Relaxed point defects in CuAgSc2O4 (R-3m)

Each is one defect in a periodic cell, named by the atoms that it adds and removes. Nearby atoms may have rearranged, and its site needn't be the most stable one. Unless it was free, the lattice is the bulk crystal's, which may come from another functional.

One interstitial Cu atom (Ag9Cu10O36Sc18, charge +1), loosely relaxed in r2SCAN+rVV10:
73
Lattice="-4.7945 -8.3043 0 4.7945 -8.3043 0 -1.5982 0.9227 11.8616" pbc="T T T"
Cu 3.189 -11.08 0.003
Cu -0.004 -9.233 0.798
O -1.587 -13.843 1.799
O -3.174 -11.054 1.82
O -0.001 -11.076 1.806
O -4.79 -8.295 1.813
O -1.603 -8.296 1.816
O 1.6 -8.299 1.804
O -0.005 -5.562 1.823
O -3.2 -5.541 1.815
O -1.62 -2.756 1.827
Sc -0.001 -12.93 2.849
Sc 3.206 -7.374 2.844
Sc -1.596 -4.612 2.826
Sc 1.597 -4.612 2.808
Sc 0.001 -1.847 2.821
Sc -1.633 -10.17 2.944
Sc 1.632 -10.17 2.942
Sc -3.208 -7.374 2.863
Sc -0.001 -7.344 2.945
O 0.004 -3.693 3.844
O -0.005 -14.764 3.864
O -1.603 -12.014 3.868
O 1.597 -12.012 3.877
O -3.212 -9.224 3.885
O 0 -9.229 3.88
O 3.21 -9.22 3.873
O -1.61 -6.45 3.888
O 1.612 -6.447 3.865
Ag -0.004 -14.767 5.927
Ag -1.602 -12.013 5.927
Ag 1.608 -6.45 5.928
Ag -3.191 -3.703 5.941
Ag -0.004 -3.689 5.911
Ag -1.586 -0.924 5.938
Ag -3.194 -9.217 5.955
Ag -0.013 -9.223 5.957
Ag -1.607 -6.469 5.957
O -1.595 -12.002 7.976
O -3.172 -9.21 8.013
O -0.024 -9.214 8.015
O -4.797 -6.458 7.98
O -1.601 -6.486 8.013
O 1.604 -6.458 7.978
O -3.189 -3.686 7.994
O -0.01 -3.684 7.973
O -1.597 -0.932 7.992
Sc -1.596 -13.842 9.002
Sc -3.2 -11.074 8.981
Sc 0.002 -11.074 8.996
Sc -4.796 -8.306 8.997
Sc 1.601 -8.308 8.994
Sc -3.197 -5.535 8.996
Sc -0.001 -5.531 8.984
Sc -1.597 -2.769 9.043
Sc -1.599 -8.304 9.097
O -0.002 -12.92 10.034
O -1.602 -10.202 10.043
O 1.59 -10.149 10.045
O 0.042 -7.355 10.042
O 3.196 -7.383 10.032
O -1.597 -4.624 10.04
O 1.598 -4.612 10.02
O 0.01 -1.846 10.038
O -3.239 -7.357 10.054
Cu -1.592 -15.664 11.85
Cu -3.162 -12.913 11.836
Cu -1.6 -10.498 11.837
Cu -3.485 -7.183 11.849
Cu 0.288 -7.202 11.835
Cu -0.012 -12.921 11.851
Cu -4.787 -10.152 11.857
Cu -1.612 -4.613 11.859

One interstitial Sc atom (Ag9Cu9O36Sc19, charge +3), loosely relaxed in r2SCAN+rVV10:
73
Lattice="-4.7945 -8.3043 0 4.7945 -8.3043 0 -1.5982 0.9227 11.8616" pbc="T T T"
Cu -1.574 -13.852 0.007
Cu 1.576 -13.851 0.003
Cu -0.008 -5.514 0.035
Cu -1.581 -2.779 0.04
Cu 1.57 -2.783 0.037
Sc -0.009 -9.248 0.295
O -0.006 -10.898 1.63
O -1.447 -8.399 1.627
O 1.439 -8.398 1.633
O -1.601 -13.839 1.816
O -4.802 -8.305 1.802
O -3.202 -5.531 1.811
O -3.185 -11.065 1.852
O -0.002 -5.553 1.851
O -1.62 -2.759 1.855
Sc -3.214 -7.376 2.832
Sc 3.205 -7.377 2.845
Sc -0.004 -12.93 2.852
Sc -0.005 -7.354 2.944
Sc -1.595 -4.611 2.857
Sc 1.586 -4.611 2.86
Sc -0.005 -1.856 2.854
Sc -1.63 -10.169 2.952
Sc 1.621 -10.168 2.956
O -0.002 -14.767 3.831
O -3.19 -9.194 3.847
O -1.628 -6.489 3.846
O -1.569 -12.003 3.862
O 1.561 -12.004 3.862
O -0.006 -9.228 3.867
O 3.181 -9.197 3.858
O 1.615 -6.489 3.855
O -0.005 -3.692 3.881
Ag -1.583 -11.979 5.949
Ag 1.581 -12.002 5.948
Ag -3.202 -9.218 5.928
Ag 0.01 -9.236 5.943
Ag 3.195 -9.211 5.945
Ag -4.78 -6.471 5.928
Ag -1.61 -6.458 5.925
Ag 1.595 -6.479 5.941
Ag 0.004 -3.691 5.955
O -1.592 -11.953 8.023
O -3.202 -9.233 7.995
O 0.021 -9.235 8.003
O -4.762 -6.472 8.006
O 1.575 -6.472 8.013
O -1.593 -6.436 7.992
O -3.203 -3.689 8.018
O 0.014 -3.688 8.022
O -1.592 -0.914 8.014
Sc -1.594 -13.836 8.942
Sc -1.59 -8.297 8.892
Sc -3.202 -11.057 9.044
Sc -4.786 -8.315 9.031
Sc 1.603 -8.315 9.036
Sc -3.181 -5.529 9.031
Sc -0.007 -5.528 9.035
Sc -1.595 -2.766 9.027
Sc 0.015 -11.058 9.051
O -0.013 -12.929 10.06
O 1.604 -10.147 10.089
O -3.114 -7.425 10.14
O -0.065 -7.419 10.136
O 3.205 -7.361 10.051
O -1.597 -4.615 10.083
O 1.619 -4.622 10.063
O 0.002 -1.842 10.086
O -1.595 -10.043 10.162
Cu -1.601 -10.947 11.818
Cu -3.861 -6.985 11.81
Cu 0.664 -7.013 11.816
Cu -1.593 -15.658 11.854

One interstitial Sc atom (Ag9Cu9O36Sc19, charge +2, atomic moments summing to 0.7 μB), loosely relaxed in r2SCAN+rVV10:
73
Lattice="-4.7945 -8.3043 0 4.7945 -8.3043 0 -1.5982 0.9227 11.8616" pbc="T T T"
Cu 0.008 -5.491 0.037
Cu -1.552 -2.751 0.04
Cu 1.568 -2.754 0.04
Sc -0.003 -9.244 0.253
O -0.008 -10.914 1.642
O -1.441 -8.409 1.633
O 1.374 -8.434 1.63
O -1.592 -13.744 1.808
O -4.73 -8.351 1.799
O -3.188 -5.504 1.807
O 0.004 -5.547 1.85
O -3.194 -11.071 1.858
O -1.604 -2.758 1.855
Sc 3.193 -7.386 2.649
Sc -3.201 -7.38 2.8
Sc -0.002 -12.937 2.876
Sc -1.626 -10.171 2.935
Sc 1.62 -10.161 2.939
Sc 0.003 -7.362 2.94
Sc -1.585 -4.607 2.863
Sc 1.591 -4.614 2.881
Sc -0.001 -1.85 2.889
O -0.018 -14.788 3.789
O 3.175 -9.161 3.829
O 1.645 -6.51 3.829
O -1.568 -11.993 3.887
O 1.572 -11.997 3.875
O -3.172 -9.189 3.861
O -0.009 -9.236 3.89
O -1.623 -6.487 3.852
O -0.003 -3.691 3.915
Ag -3.201 -9.216 5.937
Ag 3.184 -9.181 5.93
Ag -4.786 -6.487 5.889
Ag -1.608 -6.452 5.933
Ag 1.603 -6.492 5.926
Ag -1.586 -11.958 5.961
Ag 1.587 -11.998 5.959
Ag 0.014 -9.239 5.96
Ag 0.002 -3.691 5.98
O -1.592 -11.928 8.024
O -3.213 -9.238 8.006
O 0.025 -9.232 8.021
O -4.749 -6.469 7.976
O 1.548 -6.478 8.012
O -1.59 -6.43 8.005
O -3.207 -3.687 8.027
O 0.012 -3.695 8.042
O -1.608 -0.901 8.016
Sc -1.598 -13.833 8.906
Sc -1.598 -8.297 8.892
Sc -4.79 -8.299 9.041
Sc -3.189 -5.535 9.045
Sc -1.597 -2.757 9.015
Sc -3.201 -11.055 9.076
Sc 0.008 -11.056 9.074
Sc 1.591 -8.296 9.083
Sc -0.006 -5.537 9.083
O -0.022 -12.937 10.043
O 3.217 -7.333 10.016
O 1.638 -4.62 10.032
O 1.607 -10.146 10.091
O -1.607 -4.603 10.086
O -0.011 -1.833 10.084
O -1.597 -10.036 10.19
O -3.103 -7.428 10.158
O -0.132 -7.446 10.183
Cu -1.606 -15.591 11.837
Cu -1.638 -10.998 11.836
Cu -3.97 -7.091 11.824
Cu 0.759 -7.011 11.831
Cu -3.126 -12.997 11.851
Cu -4.831 -4.682 11.853

O in place of one Ag atom (Ag8Cu9O37Sc18, charge -1), loosely relaxed in r2SCAN+rVV10:
72
Lattice="-4.7945 -8.3043 0 4.7945 -8.3043 0 -1.5982 0.9227 11.8616" pbc="T T T"
Cu 1.57 -8.278 0.009
Cu -3.169 -5.54 0.036
Cu -0.015 -5.532 0.038
Cu 3.189 -11.036 0.052
O -1.626 -13.794 1.771
O -3.196 -11.087 1.793
O 0.005 -11.038 1.774
O -4.807 -8.273 1.813
O -1.572 -8.255 1.815
O 1.59 -8.272 1.828
O -3.18 -5.528 1.845
O 0.014 -5.503 1.855
O -1.597 -2.743 1.857
Sc -0.004 -12.892 2.773
Sc 1.593 -10.12 2.834
Sc 3.201 -7.345 2.82
Sc -1.6 -4.591 2.848
Sc -1.632 -10.102 2.857
Sc -3.198 -7.405 2.905
Sc 0.003 -7.353 2.87
Sc 1.601 -4.57 2.899
Sc 0.039 -1.797 2.894
O -3.185 -9.211 3.824
O -0.016 -14.723 3.855
O -1.541 -11.971 3.872
O 1.579 -11.973 3.883
O 0.002 -9.209 3.872
O 3.187 -9.189 3.868
O -1.596 -6.437 3.893
O 1.615 -6.429 3.878
O -0.042 -3.666 3.905
Ag -0.02 -14.757 5.919
Ag -1.245 -11.973 5.927
Ag 1.589 -11.984 5.94
Ag 0.037 -9.187 5.939
Ag 3.149 -9.177 5.936
Ag -1.59 -6.458 5.949
Ag -0.362 -3.669 5.948
Ag 1.599 -6.452 5.951
O -3.201 -11.671 6.356
O -3.202 -9.132 7.927
O -1.361 -12.049 7.958
O 0.011 -9.228 7.998
O -4.808 -6.451 7.979
O -1.594 -6.449 7.997
O 1.591 -6.43 8.021
O -3.197 -3.661 7.999
O -0.243 -3.746 7.976
O -1.623 -0.924 7.998
Sc -3.198 -11.087 8.483
Sc -4.757 -8.342 8.972
Sc -1.65 -8.34 8.977
Sc 1.59 -8.279 9.001
Sc -3.207 -5.536 8.974
Sc -1.586 -13.838 9.068
Sc 0.009 -11.05 9.116
Sc -0.021 -5.535 9.082
Sc -1.616 -2.74 9.126
O 1.596 -4.506 9.937
O -1.663 -10.191 9.967
O -3.206 -7.357 10.037
O 3.203 -7.381 10.044
O 0.049 -1.879 9.977
O 0.026 -12.927 10.086
O 1.589 -10.095 10.103
O -0.019 -7.384 10.057
O -1.642 -4.622 10.088
Cu -3.224 -12.755 11.784
Cu -4.715 -10.225 11.81
Cu -1.677 -10.181 11.801
Cu -1.597 -15.657 11.858
Cu -3.174 -7.32 11.854

O in place of one Ag atom (Ag8Cu9O37Sc18, charge -3), loosely relaxed in r2SCAN+rVV10:
72
Lattice="-4.7945 -8.3043 0 4.7945 -8.3043 0 -1.5982 0.9227 11.8616" pbc="T T T"
Cu 3.181 -11.059 0.035
Cu 1.592 -8.287 0.034
Cu 4.746 -8.279 0.028
Cu -1.564 -8.207 0.034
Cu -3.143 -5.557 0.045
Cu -0.064 -5.584 0.036
O -1.599 -13.881 1.755
O -3.19 -11.091 1.764
O 0.009 -11.066 1.763
O -4.815 -8.306 1.838
O -1.554 -8.294 1.841
O -3.17 -5.573 1.848
O -0.009 -5.591 1.842
O -1.596 -2.777 1.841
O 1.589 -8.301 1.851
Sc 0.001 -12.928 2.779
Sc 1.596 -10.171 2.817
Sc 1.605 -4.619 2.788
Sc -1.63 -10.152 2.872
Sc -3.188 -7.44 2.901
Sc -0.003 -7.398 2.914
Sc 3.202 -7.39 2.857
Sc -1.592 -4.628 2.872
Sc 0.046 -1.85 2.903
O -1.572 -12.04 3.75
O 1.579 -12.004 3.84
O -3.185 -9.241 3.799
O 0.006 -3.731 3.787
O -0.005 -14.765 3.854
O 0.011 -9.264 3.88
O 3.189 -9.241 3.869
O -1.601 -6.477 3.905
O 1.616 -6.45 3.872
Ag -0.023 -14.709 5.941
Ag -1.35 -12.063 5.852
Ag 1.588 -11.999 5.939
Ag 1.599 -6.397 5.946
Ag -0.266 -3.772 5.874
Ag -1.606 -0.94 5.944
Ag -0.006 -9.255 5.952
Ag -1.593 -6.416 5.973
O -3.205 -10.998 6.382
O -1.378 -12.088 7.991
O 0.002 -9.195 8.008
O -3.201 -8.944 8.008
O -4.818 -6.423 8.011
O -1.59 -6.424 8.028
O 1.588 -6.421 8.01
O -0.238 -3.788 8
O -3.203 -3.641 8.021
O -1.619 -0.892 8.005
Sc -3.208 -10.989 8.306
Sc -4.766 -8.291 9.03
Sc -1.647 -8.292 9.04
Sc 1.589 -8.267 9.009
Sc -3.208 -5.502 8.97
Sc -1.608 -13.788 9.079
Sc -0.025 -11.048 9.078
Sc -0.006 -5.483 9.086
Sc -1.589 -2.74 9.079
O -1.646 -10.151 9.975
O 1.592 -4.511 9.967
O 0.032 -1.844 9.976
O 0.033 -12.909 10.106
O 1.59 -10.096 10.087
O 0.007 -7.358 10.087
O 3.172 -7.358 10.081
O -3.209 -7.287 10.097
O -1.654 -4.604 10.1
Cu -3.197 -12.821 11.787
Cu -4.713 -10.206 11.797
Cu -1.662 -10.179 11.796

O in place of one Ag atom (Ag8Cu9O37Sc18, charge -2, atomic moments summing to 0.9 μB), loosely relaxed in r2SCAN+rVV10:
72
Lattice="-4.7945 -8.3043 0 4.7945 -8.3043 0 -1.5982 0.9227 11.8616" pbc="T T T"
Cu -0.006 -16.582 0.002
Cu 3.179 -11.033 0.043
Cu 1.573 -8.281 0.021
Cu -1.571 -8.236 0.019
Cu -3.154 -5.557 0.044
Cu -0.038 -5.561 0.04
O -1.62 -13.815 1.759
O -3.197 -11.069 1.776
O 0.004 -11.025 1.766
O -4.811 -8.269 1.818
O -1.569 -8.255 1.836
O 1.586 -8.268 1.839
O -3.18 -5.533 1.848
O -1.604 -2.734 1.847
O 0.003 -5.521 1.851
Sc -0.008 -12.885 2.766
Sc 1.59 -10.125 2.836
Sc 3.199 -7.345 2.828
Sc -1.637 -10.111 2.866
Sc -3.198 -7.402 2.907
Sc -0.001 -7.353 2.885
Sc -1.6 -4.585 2.852
Sc 1.602 -4.569 2.86
Sc 0.039 -1.804 2.894
O -1.555 -11.983 3.812
O -3.191 -9.207 3.819
O -0.025 -3.674 3.843
O -0.017 -14.72 3.854
O 1.574 -11.971 3.858
O 0 -9.212 3.878
O 3.186 -9.191 3.868
O -1.599 -6.432 3.9
O 1.614 -6.42 3.877
Ag -0.017 -14.745 5.925
Ag -1.237 -12.019 5.891
Ag 1.592 -11.99 5.939
Ag 0.029 -9.214 5.944
Ag 3.156 -9.204 5.937
Ag 1.6 -6.418 5.95
Ag -0.371 -3.715 5.912
Ag -1.594 -6.451 5.959
O -3.199 -11.427 6.405
O -1.362 -12.082 7.982
O 0.011 -9.23 8.001
O -3.198 -9.087 7.95
O -4.807 -6.455 7.985
O -1.59 -6.454 8.006
O 1.592 -6.44 8.016
O -0.24 -3.776 7.996
O -3.197 -3.671 8.014
O -1.619 -0.927 7.998
Sc -3.197 -11.078 8.446
Sc -4.752 -8.337 8.986
Sc -1.649 -8.338 8.994
Sc 1.592 -8.289 9.006
Sc -3.204 -5.538 8.974
Sc -1.588 -13.828 9.067
Sc -0.002 -11.07 9.1
Sc -0.014 -5.523 9.08
Sc -1.604 -2.761 9.109
O 1.598 -4.519 9.944
O -1.652 -10.186 9.97
O 0.043 -1.874 9.975
O 0.036 -12.944 10.1
O 1.59 -10.108 10.097
O -3.204 -7.35 10.066
O -0.008 -7.388 10.068
O 3.198 -7.386 10.052
O -1.648 -4.638 10.098
Cu -3.215 -12.778 11.781
Cu -4.717 -10.206 11.801
Cu -1.668 -10.168 11.796

O in place of one Cu atom (Ag9Cu8O37Sc18, charge +1), loosely relaxed in r2SCAN+rVV10:
72
Lattice="-4.7945 -8.3043 0 4.7945 -8.3043 0 -1.5982 0.9227 11.8616" pbc="T T T"
Cu -0.015 -11.013 0.031
Cu -0.019 -5.588 0.036
Cu -3.054 -5.445 0.001
Cu 3.063 -5.441 0.002
Cu -3.196 -10.939 0.053
Cu 3.182 -10.949 0.051
O 0 -1.255 0.684
O -4.795 -8.371 1.592
O -1.618 -13.917 1.806
O -3.099 -11.221 1.848
O 0.005 -11.146 1.845
O -1.578 -8.415 1.786
O 1.583 -8.419 1.802
O -3.162 -5.61 1.805
O -1.688 -2.918 1.846
O 0.002 -5.612 1.853
Sc 0.001 -1.95 2.737
Sc 0.006 -13.02 2.821
Sc -3.155 -7.473 2.813
Sc 0 -7.481 2.834
Sc 3.163 -7.472 2.821
Sc 1.594 -10.253 2.93
Sc -1.585 -10.247 2.923
Sc -1.604 -4.707 2.918
Sc 1.612 -4.711 2.914
O 0.005 -14.909 3.779
O -3.228 -9.304 3.818
O 3.234 -9.303 3.825
O -1.564 -12.107 3.906
O 1.57 -12.109 3.912
O 0.003 -9.296 3.903
O -1.613 -6.585 3.861
O 1.615 -6.586 3.865
O 0.006 -3.743 3.862
Ag -3.233 -9.223 5.902
Ag -4.793 -6.482 5.878
Ag -1.615 -6.474 5.928
Ag 1.59 -6.468 5.935
Ag -0.012 -3.649 5.937
Ag -1.588 -0.931 5.911
Ag -1.591 -11.996 5.968
Ag 1.579 -11.993 5.97
Ag 0.001 -9.218 5.965
O -1.616 -11.881 8.02
O -3.225 -9.134 7.97
O -0.001 -9.133 8.012
O -1.614 -6.352 7.983
O -4.789 -6.331 7.95
O 1.549 -6.333 7.985
O -3.205 -3.57 8.025
O -0.033 -3.577 8.006
O -1.626 -0.856 7.98
Sc -1.618 -13.776 9.044
Sc -3.22 -10.96 9.002
Sc -0.024 -10.963 9.024
Sc -4.858 -8.171 9.019
Sc -1.619 -8.213 8.968
Sc -3.213 -5.434 8.994
Sc -0.025 -5.429 9.01
Sc -1.612 -2.655 9.04
Sc 1.624 -8.164 9.054
O -3.202 -7.285 10.031
O 3.188 -7.261 9.962
O 0.001 -12.815 10.061
O -1.627 -10.042 10.076
O 1.586 -10.032 10.1
O -0.046 -7.283 10.052
O -1.622 -4.522 10.085
O 1.559 -4.499 10.06
O -0.02 -1.721 10.099
Cu -3.072 -7.379 11.833
Cu -0.158 -7.399 11.853

O in place of one Cu atom (Ag9Cu8O37Sc18, charge -1), loosely relaxed in r2SCAN+rVV10:
72
Lattice="-4.7945 -8.3043 0 4.7945 -8.3043 0 -1.5982 0.9227 11.8616" pbc="T T T"
Cu -1.47 -8.287 0.042
Cu -0.018 -5.535 0.035
Cu -3.109 -5.423 0.043
O 3.955 -8.912 1.138
O -4.547 -8.087 1.656
O -1.605 -13.825 1.774
O -3.174 -11.101 1.771
O -0.003 -11.092 1.82
O 1.453 -8.338 1.821
O -1.698 -2.902 1.824
O -1.579 -8.295 1.868
O -0.012 -5.557 1.863
O -3.17 -5.542 1.87
Sc 3.213 -7.449 2.616
Sc -0.022 -1.83 2.652
Sc -0.005 -12.949 2.845
Sc -1.606 -10.165 2.831
Sc 1.589 -10.175 2.858
Sc -3.156 -7.372 2.945
Sc 0.008 -7.399 2.91
Sc -1.598 -4.623 2.905
Sc 1.599 -4.634 2.856
O -3.226 -9.266 3.837
O 3.235 -9.216 3.792
O 1.666 -6.497 3.836
O 0.011 -3.642 3.83
O -0.039 -14.79 3.851
O -1.605 -12.01 3.862
O 1.567 -12.009 3.916
O -0.015 -9.269 3.912
O -1.594 -6.469 3.946
Ag -0.016 -14.759 5.919
Ag -1.594 -12.002 5.921
Ag -3.214 -9.241 5.901
Ag 1.64 -6.471 5.907
Ag 0.005 -3.653 5.892
Ag -1.573 -0.91 5.875
Ag 1.584 -12 5.966
Ag 0.001 -9.242 5.966
Ag -1.602 -6.452 5.986
O -1.575 -11.996 7.977
O -3.189 -9.195 7.963
O 0.012 -9.21 8.013
O -4.753 -6.424 7.989
O -1.605 -6.436 8.024
O 1.584 -6.437 7.976
O -3.189 -3.695 8.015
O -0.007 -3.688 7.955
O -1.594 -0.928 7.955
Sc -3.186 -11.056 8.948
Sc 0.005 -11.062 9.018
Sc -1.596 -8.292 9.019
Sc 0.007 -5.522 9.019
Sc -1.59 -2.751 9.003
Sc -1.588 -13.872 9.065
Sc -4.824 -8.266 9.055
Sc 1.649 -8.269 9.076
Sc -3.194 -5.525 9.077
O 1.608 -10.154 10.043
O -1.607 -10.146 10.025
O -0.003 -7.366 10.045
O 3.213 -7.368 9.989
O 1.596 -4.576 10.012
O 0.022 -1.852 10.005
O 0.002 -12.897 10.079
O -3.186 -7.382 10.079
O -1.579 -4.588 10.068
Cu -3.254 -12.75 11.823
Cu -4.681 -10.279 11.817
Cu 1.471 -10.32 11.858
Cu -1.582 -10.159 11.852
Cu -0.189 -7.415 11.858

O in place of one Sc atom (Ag9Cu9O37Sc17, charge -1), loosely relaxed in r2SCAN+rVV10:
72
Lattice="-4.7945 -8.3043 0 4.7945 -8.3043 0 -1.5982 0.9227 11.8616" pbc="T T T"
O -1.615 -13.866 1.779
O -3.2 -11.134 1.818
O -0.02 -11.099 1.786
O -4.831 -8.328 1.798
O -1.577 -8.333 1.816
O 1.587 -8.328 1.776
O -3.207 -5.576 1.779
O 0.002 -5.568 1.774
O -1.602 -2.795 1.78
Sc -0.007 -12.951 2.816
Sc 1.588 -10.189 2.822
Sc -3.208 -7.411 2.841
Sc -0.002 -7.408 2.848
Sc 3.183 -7.411 2.837
Sc -1.611 -4.647 2.805
Sc -0.015 -1.882 2.845
Sc -1.603 -10.19 2.865
Sc 1.588 -4.653 2.853
O -0.009 -14.798 3.828
O -1.6 -12.037 3.848
O 1.592 -12.03 3.828
O -3.216 -9.255 3.828
O 0.001 -9.257 3.845
O 3.185 -9.257 3.824
O -1.61 -6.485 3.832
O 1.592 -6.494 3.843
O -0.022 -3.73 3.834
Ag 0.001 -14.759 5.899
Ag -1.587 -12.01 5.928
Ag 1.594 -12.005 5.915
Ag -3.195 -9.237 5.9
Ag 0.002 -9.244 5.929
Ag 3.186 -9.244 5.888
Ag -1.593 -6.462 5.906
Ag 1.592 -6.464 5.911
Ag -0.008 -3.72 5.901
O -3.021 -9.295 7.884
O -1.566 -6.427 7.942
O 1.587 -6.423 7.945
O -4.785 -6.261 7.884
O 0.01 -3.699 7.933
O -1.754 -0.997 7.869
O -1.583 -11.974 7.974
O 0.006 -9.21 7.978
O -3.191 -3.673 7.965
Sc -1.55 -13.863 8.942
Sc -3.209 -11.003 8.926
Sc -1.648 -8.292 8.942
Sc 1.672 -8.296 8.926
Sc -3.225 -5.561 8.935
Sc -1.568 -2.694 8.923
Sc 0.014 -11.056 8.971
Sc 0.008 -5.515 9.054
O 0.011 -12.898 10.029
O -1.591 -10.136 10.028
O 1.611 -10.131 10.028
O 0.017 -7.383 10.018
O -1.604 -4.58 10.011
O 1.621 -4.587 10.016
O -2.89 -7.187 10.149
O 2.927 -7.202 10.124
O 0.011 -2.166 10.12
Cu -3.213 -12.879 11.817
Cu 0.003 -12.832 11.822
Cu -1.532 -10.204 11.823
Cu 1.529 -10.186 11.82
O -4.801 -8.336 11.75
Cu -3.192 -7.43 11.847
Cu 0.029 -7.396 11.815
Cu -1.578 -4.58 11.811
Cu 0.001 -1.881 11.844
Cu -1.625 0.858 11.831

O in place of one Sc atom (Ag9Cu9O37Sc17, charge -3), loosely relaxed in r2SCAN+rVV10:
72
Lattice="-4.7945 -8.3043 0 4.7945 -8.3043 0 -1.5982 0.9227 11.8616" pbc="T T T"
Cu -0.011 -11.046 0.041
Cu -1.458 -8.201 0.035
Cu 4.689 -8.196 0.006
Cu 1.614 -3.052 0.227
O -1.589 -13.776 1.795
O -4.756 -8.279 1.812
O 1.603 -8.271 1.791
O -3.177 -5.486 1.796
O 0.038 -5.494 1.809
O -1.575 -2.73 1.816
O -0.004 -11.017 1.866
O -1.563 -8.295 1.855
O -3.144 -11.012 1.965
Sc 0.019 -12.884 2.832
Sc 1.619 -10.108 2.829
Sc -3.173 -7.338 2.801
Sc 0.025 -7.345 2.83
Sc 3.224 -7.338 2.767
Sc -1.577 -4.579 2.816
Sc 1.625 -4.587 2.895
Sc 0.013 -1.797 2.852
Sc -1.565 -10.097 2.953
O 0.016 -14.739 3.813
O 1.623 -11.961 3.845
O 3.22 -9.165 3.795
O -3.207 -9.146 3.846
O -1.578 -6.417 3.836
O 1.635 -6.44 3.841
O -1.554 -11.984 3.905
O 0.055 -9.173 3.897
O -0.001 -3.661 3.855
Ag 3.13 -9.207 5.833
Ag 0.002 -14.71 5.878
Ag 1.585 -11.964 5.935
Ag -3.135 -9.196 5.873
Ag -1.591 -6.43 5.91
Ag 1.6 -6.444 5.91
Ag -0.009 -3.668 5.913
Ag -1.57 -11.973 5.979
Ag 0.012 -9.195 5.99
O -2.876 -9.325 7.807
O -1.975 -1.029 7.765
O -1.596 -6.428 7.944
O 1.55 -6.421 7.938
O -4.817 -6.237 7.858
O -0.017 -3.7 7.942
O -1.621 -11.961 8.01
O -0.026 -9.204 8.035
O -3.228 -3.664 7.982
Sc -1.598 -2.668 8.92
Sc -1.581 -13.896 8.982
Sc -3.247 -10.967 8.953
Sc -0.024 -11.038 8.995
Sc -1.687 -8.277 9.018
Sc 1.648 -8.274 8.993
Sc -3.258 -5.591 8.983
Sc -0.023 -5.506 9.057
O -4.826 -9.645 9.505
O -0.023 -12.891 10.032
O -0.017 -7.359 10.015
O -1.66 -4.609 10.003
O 1.613 -4.611 10.003
O -1.643 -10.141 10.098
O 1.602 -10.142 10.054
O -3.02 -7.236 10.127
O 2.982 -7.245 10.105
O -0.041 -2.56 10.382
Cu -3.182 -12.899 11.815
Cu 0.007 -12.878 11.83
Cu -0.018 -7.337 11.819
Cu -1.616 -4.61 11.823
Cu 1.592 -10.156 11.853

O in place of one Sc atom (Ag9Cu9O37Sc17, charge -5), relaxed in r2SCAN+rVV10:
72
Lattice="-4.7945 -8.3043 0 4.7945 -8.3043 0 -1.5982 0.9227 11.8616" pbc="T T T"
Cu 0.14 -11.103 0.012
Cu -1.614 -8.318 0.042
Cu 4.724 -8.264 0.001
Cu 1.535 -2.773 0.045
O 0.009 -5.542 1.741
O -1.593 -13.864 1.78
O -4.763 -8.321 1.827
O 1.621 -8.293 1.777
O -3.175 -5.568 1.775
O -1.56 -2.78 1.764
O -0.037 -11.061 1.859
O -3.142 -11.038 1.893
O -1.611 -8.374 1.894
Sc 0.013 -12.928 2.745
Sc 1.61 -10.166 2.718
Sc -3.174 -7.406 2.823
Sc -0.001 -7.392 2.752
Sc 3.209 -7.391 2.821
Sc -1.578 -4.627 2.756
Sc 1.604 -4.616 2.762
Sc 0.026 -1.864 2.809
Sc -1.591 -10.161 2.97
O 0.011 -14.77 3.801
O 1.621 -12.009 3.756
O 0.07 -9.213 3.848
O 3.2 -9.243 3.782
O -1.572 -6.451 3.823
O 1.596 -6.466 3.81
O 0.001 -3.722 3.825
O -1.582 -12.067 3.866
O -3.226 -9.22 3.949
Ag 1.599 -12.002 5.799
Ag 3.142 -9.201 5.829
Ag -0.05 -14.728 5.852
Ag -0.017 -9.147 5.925
Ag -1.596 -6.488 5.904
Ag 1.564 -6.436 5.89
Ag 0.023 -3.677 5.905
Ag -1.68 -12.009 5.952
Ag -3.193 -9.241 6.071
O -4.912 -6.219 7.817
O -3.223 -3.685 7.81
O -1.875 -0.934 7.793
O -0.09 -9.117 7.948
O -1.63 -6.479 7.929
O 1.526 -6.4 7.922
O 0.005 -3.645 7.926
O -1.735 -11.945 7.978
O -3.084 -9.284 8.085
Sc -0.04 -11.036 8.751
Sc -1.635 -2.681 8.832
Sc -3.286 -5.546 8.869
Sc -1.622 -13.832 8.991
Sc 1.599 -8.268 8.988
Sc -0.08 -5.474 8.973
Sc -1.813 -8.311 9.337
Sc -3.296 -10.824 9.406
O 1.538 -10.141 9.944
O -1.681 -4.562 9.909
O -0.031 -12.856 9.96
O -1.29 -10.279 10.041
O -0.043 -7.324 10.018
O 1.527 -4.574 10.022
O 2.939 -7.221 10.102
O -3.043 -6.951 10.16
O -0.343 -2.18 10.153
O -3.135 -9.326 11.152
Cu -1.639 -4.551 11.738
Cu 0 -12.836 11.784
Cu 1.529 -10.182 11.772
Cu 0.02 -7.345 11.814
Cu 1.558 -4.651 11.816
